Rb2PdBr2ClI (Amm2)

This crystal was modelled from Rb2PdCl3I (Amm2; itself a constructed crystal) by replacing 66.7% of the Cl by Br in an ordered pattern.

HSE06: hybrid DFT (VASP), gave the structure
r2SCAN: meta-GGA DFT (VASP), relaxed for itself
PET-MAD-S 1.6+D3(BJ): machine-learned potential, relaxed for itself

Computing times, on virtual CPUs of a shared Intel Xeon server
Method | k-points | One run
HSE06 (VASP) | 3×2×2 | not given
r2SCAN (VASP) | 6×4×4 | not given
LAK (VASP) | 6×4×4 | not given
DD-RSH-CAM (VASP) | 3×2×2 | not given
PET-MAD-S 1.6+D3(BJ) | n/a | under 1 s on 1 CPU
PBEsol+DMFT (w2dynamics) | 8×4×4 | 8.1 min on 8 CPUs
One run is the wall time to compute the 7-atom cell from scratch, at fixed geometry with those k-points, plus any analysis of its bands, orbitals and charges, which differs between methods. One run of DD-RSH-CAM (VASP) leaves out the run for its permittivity. Semilocal runs correct the energies, forces and stresses of HSE06 (VASP) for a coarse k-mesh, and a single run's time leaves them out. DMFT's k-points and times are for primitive cells, which can have fewer atoms, and one run covers its bands and all the iterations of its loop.

Spin-orbit coupling is left out of the properties listed below, though the crystal holds I. The formation energy's elemental references include the Br2 molecule and the I2 molecule. The HSE06 k-mesh is coarse, which can put its gap about 0.1 eV off.

The crystal is orthorhombic (Amm2). Its primitive cell in extended XYZ format, in Å:
7
Lattice="4.6172 0 0 0 5.5454 5.4 0 -5.5454 5.4" pbc="T T T"
Cl 2.309 0 0.37
Br 2.309 2.453 2.731
Br 2.309 -2.453 2.731
Rb 0 -3.038 5.42
Rb 0 3.038 5.42
Pd 2.309 0 2.733
I 2.309 0 5.317

Rb has 4 Br at 3.56 to 3.59, 2 Cl at 3.43 and 2 I at 3.82 Å; Pd has 2 Br at 2.45, 1 Cl at 2.36 and 1 I at 2.58 Å.

Property | HSE06 | r2SCAN | PET-MAD-S 1.6+D3(BJ)
Band gap (eV) | 2.40 | 1.31 | n/a
Formation energy (eV/atom) | −1.390 | −1.451 | −1.501
Volume per atom (Å³) | 39.50 | 38.23 | 36.42
Bulk modulus (GPa) | 10 | 11 | 13
Harmonic-mean electron mass (m_e) | n/a | 0.888 | n/a
Shear modulus (GPa) | 6 | 7 | 9

In HSE06 the gap is direct; the valence edge is mainly I p and Pd d; the conduction edge is mainly Pd d. The hybrid DD-RSH-CAM in the program VASP disagrees on the band gap, giving 4.11 eV. Dynamical mean-field theory (PBEsol+DMFT in w2dynamics; U = 5.2 eV and J = 0.7 eV on Pd d; a static U of 3 eV on Br p and 4 eV on Cl p and 3 eV on I p) describes the paramagnet at 600 K. Such results depend on U and J, and a gap is typically 0.6 eV off. The paramagnet is an insulator, whose states are 45% Pd d just below the gap and 38% just above. It has a gap of about 1.5 eV and no large unscreened d moment.

At 0 K, PBEsol in the program GPAW finds no imaginary vibration at the zone centre.